Relaxed structures: amorphous Ga20In20Te60

A learned potential made each cell by melting and quenching, and DFT then relaxed it at 0 K.

A cell of the glass, with its volume free (Ga20In20Te60), relaxed in r2SCAN+rVV10:
100
Lattice="14.9577 0 0 0 14.9577 0 0 0 14.9577" pbc="T T T"
Te 3.914 7.703 0.159
Ga 5.457 12.477 0.151
Te 5.212 4.266 0.304
In 2.606 10.166 0.253
Te 9.756 6.731 0.523
Ga 12.052 5.548 0.839
Te 14.018 7.321 1.136
Ga 8.85 14.764 1.107
Ga 12.763 9.72 1.318
Te 14.176 11.883 1.322
In 5.939 1.708 1.378
Te 0.587 0.662 1.819
Te 9.661 12.383 1.981
In 12.721 1.262 2.123
Te 1.636 4.861 2.178
Te 6.539 8.587 2.68
Te 8.333 1.608 2.817
Te 5.269 12.927 2.84
Te 11.665 3.827 2.857
Te 2.158 9.58 3.002
In 4.628 4.59 3.157
In 9.08 7.327 3.238
Ga 1.704 2.53 3.298
In 7.444 11.223 3.291
Te 11.289 9.574 3.545
Te 4.223 1.805 3.735
Te 7.504 4.887 3.956
Ga 3.268 11.616 4.037
In 14.06 12.66 3.977
Te 12.282 14.726 4.474
Te 14.685 6.948 4.841
Te 1.739 13.722 4.769
In 13.077 4.584 5.201
Te 3.653 6.263 5.297
In 5.71 8.598 5.453
Ga 12.932 8.811 5.491
Te 0.41 2.62 5.568
Te 10.414 6.332 5.711
Te 8.056 10.342 5.929
Te 6.668 14.383 6.037
Te 14.359 10.915 6.232
Te 3.999 10.701 6.428
Te 10.544 2.249 6.608
In 8.442 4.35 6.631
In 1.11 5.138 6.813
Ga 6.295 11.969 7.001
In 9.168 14.835 7.198
Ga 1.487 13.876 7.419
Ga 4.831 5.321 7.461
Te 11.297 8.262 7.549
Te 10.398 12.317 7.501
Te 3.296 0.863 7.557
Te 6.138 3.09 7.69
Te 6.625 7.195 7.809
Ga 12.953 12.252 8.069
Te 13.417 4.531 8.18
Te 13.996 14.65 8.191
Te 0.679 8.039 8.607
In 5.743 0.052 8.969
Ga 13.289 7.026 9.028
Ga 10.288 2.639 9.242
Te 2.837 4.987 9.15
Te 9.356 5.062 9.462
Te 6.147 12.194 9.65
Ga 3.059 2.403 9.688
Te 2.183 12.529 9.655
Te 8.449 0.676 9.862
In 8.953 11.653 9.996
Te 12.816 10.613 10.111
Ga 6.32 8.174 10.316
In 0.753 10.155 10.381
In 7.104 3.452 10.622
Ga 0.266 14.202 10.559
Te 8.783 8.969 10.824
Te 11.989 1.594 10.896
Te 3.985 9.181 10.936
Te 0.996 1.72 11.067
In 13.869 4.056 11.183
Te 4.918 1.741 11.415
Te 12.425 6.825 11.52
Te 6.079 5.989 11.819
Te 9.905 13.168 12.208
Ga 12.283 11.946 12.401
In 9.202 6.135 12.504
Te 1.788 5.33 12.646
Ga 3.766 7.206 12.619
Te 14.138 13.699 12.841
Te 0.458 9.901 13.178
Ga 10.977 2.322 13.251
Te 8.563 3.215 13.294
In 14.65 7.216 13.284
Te 11.529 9.814 13.887
Te 13.065 3.742 14.15
Te 6.632 10.324 14.213
Te 1.623 1.509 14.32
In 9.165 11.319 14.312
Te 3.055 12.725 14.272
Te 6.752 14.714 14.373
Te 11.232 0.19 14.864
Ga 2.529 3.932 14.872

A cell of the glass, with its volume free (Ga20In20Te60), relaxed in r2SCAN+rVV10:
100
Lattice="14.9357 0 0 0 14.9357 0 0 0 14.9357" pbc="T T T"
Te 1.432 6.219 0.077
Te 5.645 7.662 0.171
In 6.213 14.265 0.184
Ga 7.101 3.198 0.334
Te 12.406 0.9 0.832
Ga 14.05 3.008 0.79
Ga 3.946 5.768 0.825
Te 12.376 5.055 0.911
Te 9.113 14.134 0.889
In 1.473 8.957 1.078
Te 13.519 9.127 1.254
Te 8.11 5.389 1.587
Te 9.075 9.719 2.012
Te 5.429 12.006 2.034
Te 0.647 12.567 2.005
Te 6.118 1.562 2.104
Te 1.185 2.453 2.336
In 6.181 9.276 2.445
In 14.412 0.12 2.647
Ga 10.388 4.643 2.703
Ga 13.148 6.936 2.709
In 8.208 12.285 2.828
Ga 8.549 0.831 2.906
Ga 13.56 11.151 3.023
Te 3.809 5.174 3.308
Te 11.516 12.736 3.278
Te 2.898 9.397 3.555
Te 0.238 5.863 3.824
Te 10.471 2.365 3.948
In 6.486 5.295 3.96
Te 3.568 14.73 4.231
In 2.287 12.158 4.34
Te 11.048 6.679 4.363
Ga 9.269 8.707 4.435
Te 6.759 7.937 4.993
Te 8.152 14.13 5.017
In 0.83 8.18 5.185
Te 13.671 10.026 5.325
Te 6.79 2.875 5.416
Te 14.372 14.81 5.432
Ga 5.587 14.038 5.771
Te 5.574 11.41 5.963
In 12.018 12.905 6.109
Te 2.363 3.157 6.335
Te 9.956 10.327 6.374
Te 13.245 3.849 6.484
In 9.318 2.83 6.872
In 2.208 0.138 6.994
Te 1.579 12.235 7.079
Ga 4.85 2.814 7.193
Ga 13.194 1.411 7.274
Te 10.842 0.265 7.492
Te 9.383 5.731 7.535
Te 2.321 7.608 7.55
Ga 7.659 10.917 7.482
Te 12.92 7.697 7.893
Te 5.022 0.301 8.085
Ga 11.958 5.318 8.151
In 3.682 10.434 8.235
Ga 2.576 4.948 8.252
Te 5.131 4.825 8.853
Te 12.831 11.763 8.897
Te 0.201 1.034 9.079
Te 6.477 9.136 9.053
Ga 0.187 7.344 9.162
Te 8.058 12.886 9.291
Te 8.402 2.338 9.667
Te 9.757 8.795 9.91
Ga 9.113 4.828 10.002
Te 0.744 4.938 10.175
In 10.391 11.544 10.277
In 13.413 14.122 10.265
Ga 6.274 11.325 10.557
Te 3.826 12.232 10.715
Te 3.175 1.715 10.947
Te 11.736 4.871 10.885
In 5.835 2.779 11.086
In 12.105 7.777 11.194
Te 4.157 7.687 11.285
Te 14.831 8.836 11.353
Te 11.585 0.871 11.537
Te 7.409 5.846 11.781
Ga 4.26 14.537 12.002
In 1.724 6.794 12.222
In 8.441 8.494 12.378
Te 6.818 0.065 12.457
Te 14.851 13.452 12.715
Te 10.429 12.15 13.015
Te 6.806 10.711 13.096
Ga 13.452 0.688 13.325
Te 0.156 2.849 13.294
Ga 4.488 9.267 13.306
In 9.717 5.163 13.406
Te 12.993 11.514 13.631
Te 9.214 2.471 13.93
Te 10.712 7.759 13.936
Te 4.733 3.872 14.026
Te 2.462 10.653 14.059
Te 3.246 14.279 14.491
In 2.548 2.032 14.698

A cell of the glass, with its volume free (Ga20In20Te60), relaxed in r2SCAN+rVV10:
100
Lattice="15.0147 0 0 0 15.0147 0 0 0 15.0147" pbc="T T T"
In 6.187 6.165 0.11
Te 6.933 13.028 0.059
Ga 3.848 10.268 0.175
In 9.588 14.198 0.193
In 0.444 1.253 0.321
Te 12.616 1.437 0.338
Te 14.432 5.174 0.834
Te 5.986 8.894 1.063
In 10.777 3.428 1.21
Te 10.296 6.161 1.225
Te 2.749 2.081 1.617
Te 9.856 10.04 1.618
Te 13.665 9.323 1.669
Ga 12.721 6.771 1.99
Te 3.202 11.681 2.36
Te 6.31 4.704 2.563
Te 1.96 7.188 2.63
In 5.938 12.813 2.753
Te 13.609 12.837 2.807
Te 9.821 14.312 3.024
Ga 11.06 12.014 3.058
In 12.579 0.678 3.211
Te 5.689 0.564 3.539
Ga 2.669 9.461 3.815
Ga 1.82 2.458 3.942
Te 10.073 3.1 3.981
In 4.164 5.92 4.006
Te 14.424 3.501 4.199
Te 7.624 11.193 4.178
Ga 13.242 9.44 4.292
Ga 8.304 5.067 4.37
Te 12.678 6.92 4.698
In 0.379 6.109 4.824
Te 1.251 0.1 5.128
In 8.096 1.2 5.12
Te 8.707 7.506 5.067
Te 0.584 10.335 5.275
Te 3.451 3.679 5.55
Te 4.381 8.497 5.517
Te 11.275 10.819 5.453
In 13.238 12.927 5.646
In 3.976 15.001 5.732
Ga 6.002 10.564 6.009
Te 12.068 0.465 6.317
Te 7.271 3.696 6.399
In 14.494 1.953 6.646
Te 4.449 12.487 7.006
Te 8.782 14.256 7
Te 1.491 6.333 7.318
Ga 0.778 8.782 7.425
Ga 7.744 7.461 7.502
Te 12.007 3.952 7.711
Te 5.101 1.322 7.933
Te 5.467 6.112 8.025
Ga 6.449 14.069 8.018
Te 14.665 12.796 8.088
In 9.336 4.195 8.306
Te 7.098 9.95 8.311
Te 13.466 8.595 8.702
In 12.252 14.263 8.916
Te 0.417 3.031 9.116
In 4.68 8.563 9.155
Te 2.322 10.083 9.166
Te 9.25 6.746 9.501
Te 10.769 11.839 9.486
Ga 13.276 11.063 9.583
Ga 12.829 3.212 10.043
Te 8.003 2.722 10.329
Te 6.364 13.438 10.605
Te 2.153 14.287 10.582
Te 4.039 3.833 10.702
In 6.616 5.417 10.722
Ga 0.342 8.974 10.659
In 4.528 0.915 10.77
Ga 0.409 1.154 10.997
Te 12.763 0.721 11.256
Te 0.831 6.486 11.412
Te 8.695 14.409 11.696
Te 14.573 11.168 11.823
Te 5.213 7.955 11.855
Ga 9.916 12.083 12.014
Te 12.085 4.66 12.064
In 9.6 3.485 12.515
Te 8.53 9.96 12.489
Ga 2.932 7.236 12.859
Te 0.718 2.883 12.98
Te 4.351 11.493 12.969
Ga 3.338 3.213 13.105
Te 11.979 8.259 13.077
Te 8.155 5.909 13.169
In 2.841 13.809 13.358
Te 4.722 1.028 13.693
In 14.418 7.133 13.885
Te 11.729 12.677 13.894
Te 1.66 9.102 14.198
Te 3.461 5.351 14.681
Te 8.76 1.959 14.78
Te 0.532 13.554 14.773
Ga 11.777 10.104 14.854
Ga 7.82 10.541 14.912

A cell of the glass, with its volume free (Ga20In20Te60), relaxed in r2SCAN+rVV10:
100
Lattice="15.1151 0 0 0 15.1151 0 0 0 15.1151" pbc="T T T"
Te 14.959 5.938 0.192
Te 4.165 7.414 0.291
Te 2.803 2.798 0.44
Te 12.359 8.437 0.417
Te 9.317 12.218 0.613
In 1.399 0.322 0.726
Ga 10.874 3.375 0.922
Ga 7.619 4.087 1.179
Te 8.906 1.792 1.544
Ga 14.039 10.094 1.508
Te 13.428 3.328 1.568
Te 9.7 5.7 1.593
Te 13.801 0.607 1.891
In 6.573 10.932 1.861
Te 13.001 12.447 1.97
Te 8.361 8.848 2.253
Te 2.622 13.308 2.38
Te 5.583 4.908 2.764
In 10.174 12.187 3.273
Te 6.024 0.688 3.419
Te 4.326 9.511 3.441
In 0.191 12.382 3.613
In 6.415 7.526 3.737
Te 0.254 9.509 3.749
Te 12.412 6.667 3.977
Te 2.007 1.67 4.285
Ga 9.85 5.662 4.346
Te 10.48 14.888 4.333
Te 7.412 12.097 4.402
Ga 3.754 14.711 4.356
Ga 14.581 0.94 4.479
Te 1.811 5.777 4.678
In 6.433 3.158 4.821
Ga 7.866 14.601 5.036
In 13.095 9.039 5.383
Te 9.178 3.3 5.494
In 14.184 5.183 5.592
Te 10.857 10.686 5.598
Te 13.097 2.617 5.732
Ga 4.245 10.625 5.823
Te 8.292 7.236 5.893
Te 14.651 13.806 5.971
Ga 2.445 3.607 6.056
In 11.817 13.304 6.311
Te 4.046 13.249 6.455
Te 4.75 2.989 7.026
Ga 2.061 7.184 6.966
Te 2.021 9.804 7.063
Te 7.572 0.544 7.405
Te 6.203 10.061 7.442
Ga 8.797 5.11 7.532
In 2.329 0.435 7.831
Te 11.347 5.399 7.84
Te 13.711 8.991 8.132
Te 0.892 3.392 8.219
Te 14.932 6.273 8.214
Te 4.218 6.471 8.282
Ga 11.531 7.707 8.99
In 6.952 12.75 9.015
Te 11.2 13.223 9.07
In 9.793 0.636 9.169
In 4.234 9.191 9.23
Te 9.458 9.243 9.229
Te 12.221 2.141 9.574
Te 7.331 4.562 9.581
In 3.142 4.186 9.76
Te 0.395 14.193 9.853
Ga 13.014 14.789 10.308
Te 4.315 12.866 10.739
Te 3.822 1.531 10.861
Te 6.463 8.214 11.078
Te 8.129 0.846 11.403
Te 2.773 10.322 11.416
Te 12.173 7.021 11.481
Ga 10.384 8.941 11.606
Ga 1.347 0.73 11.705
Te 0.886 7.941 11.808
In 8.596 3.57 11.909
Te 15.055 2.999 12.014
Te 8.238 12.305 12.043
Ga 12.474 2.163 12.267
Te 3.244 5.253 12.345
Te 11.805 11.147 12.402
In 4.25 7.984 12.701
Ga 7.131 10.082 12.838
Ga 5.822 13.108 12.865
Te 12.408 14.787 12.904
In 13.743 9.167 12.97
Te 11.024 4.04 13.402
In 4.779 2.114 13.544
Te 1.58 14.045 13.52
Te 8.93 8.412 13.772
Ga 1.276 4.286 13.935
Te 6.601 4.392 13.853
In 9.325 14.992 14.057
Te 5.186 11.015 14.459
Ga 10.645 10.241 14.644
In 1.548 8.021 14.713
Te 5.946 14.957 14.657
Te 0.706 10.684 14.84

A cell of the glass, with its volume free (Ga20In20Te60), relaxed in r2SCAN+rVV10:
100
Lattice="15.0848 0 0 0 15.0848 0 0 0 15.0848" pbc="T T T"
Ga 0.657 5.33 0.252
Te 6.364 2.48 0.543
Te 11.471 6.779 0.632
Te 4.57 14.199 0.617
In 14.06 1.327 0.815
In 3.999 11.339 1.269
Ga 15.005 12.05 1.53
Ga 0.517 8.311 1.685
Te 3.189 8.57 1.72
Te 13.075 13.834 1.73
Te 1.494 1.975 2.043
Te 7.234 7.656 2.048
Ga 7.38 10.364 1.973
Ga 6.472 0.311 2.084
Ga 9.942 2.115 2.198
Te 10.02 10.572 2.348
Ga 9.872 7.891 2.447
Te 13.933 9.959 2.667
In 12.532 5.474 2.938
Te 0.301 5.869 2.853
Te 8.942 14.809 2.938
In 2.944 14.853 2.963
Te 3.927 5.193 3.137
Te 12.491 2.435 3.164
In 5.91 3.342 3.194
Te 1.722 12.391 3.521
Te 5.874 11.638 3.694
Te 8.648 3.807 3.845
Te 5.195 0.786 4.429
Te 11.024 7.091 4.641
Te 11.752 13.271 5.115
Ga 12.817 0.558 5.314
Te 2.886 8.273 5.366
In 8.585 1.342 5.469
Ga 3.78 5.742 5.638
Te 7.32 10.19 5.692
Ga 0.785 13.019 6.003
Te 0.24 0.483 6.063
Ga 5.361 8.621 6.329
Te 6.341 6.12 6.356
Te 14.209 11.045 6.63
Te 11.095 1.793 6.949
Te 2.441 3.945 6.989
Te 14.273 7.014 6.987
Te 7.833 13.936 7
Te 10.548 9.712 7.135
Te 3.111 12.034 7.06
In 1.432 9.562 7.439
In 10.619 14.113 7.522
Te 7.122 2.826 7.692
Te 4.098 0.438 8.169
Te 10.536 5.599 8.151
Ga 12.072 7.863 8.222
Ga 4.528 3.036 8.377
In 6.25 11.656 8.526
Ga 6.69 0.427 8.786
In 0.343 5.179 8.758
Ga 6.263 6.358 8.991
Te 5.072 8.726 8.981
Te 13.935 2.809 9.48
Ga 10.444 10.649 9.552
In 14.208 11.163 9.584
In 2.878 13.335 9.557
Te 8.742 6.626 10.031
Te 11.343 13.206 10.074
Te 0.173 13.791 10.09
Ga 11.654 4.05 10.173
Te 1.244 9.225 10.262
Te 5.055 4.481 10.532
Te 12.388 9.099 10.588
Te 9.891 2.242 10.743
Te 8.123 10.737 10.762
Ga 3.654 9.875 11.084
In 7.86 4.065 11.2
Te 1.501 5.703 11.192
Te 6.851 0.182 11.352
Te 4.473 12.255 11.557
In 8.852 13.339 11.558
In 0.355 3.292 11.97
Te 11.977 5.799 12.009
Te 2.422 1.284 12.408
Te 4.645 7.902 12.535
In 0.719 14.123 12.897
Te 13.335 0.375 13.15
Te 9.681 8.493 13.198
Te 12.964 11.093 13.567
Te 7.429 5.246 13.756
In 10.235 4.841 14.035
Te 0.289 7.746 14.159
In 7.116 8.226 14.227
Ga 12.22 13.424 14.306
Te 9.551 13.475 14.329
Te 13.899 3.79 14.392
Ga 2.919 7.505 14.432
Te 1.499 11.919 14.481
Te 3.09 4.842 14.574
In 10.379 10.724 14.6
Te 10.175 2.119 14.727
Te 6.45 10.999 14.677
In 3.56 1.842 15.058
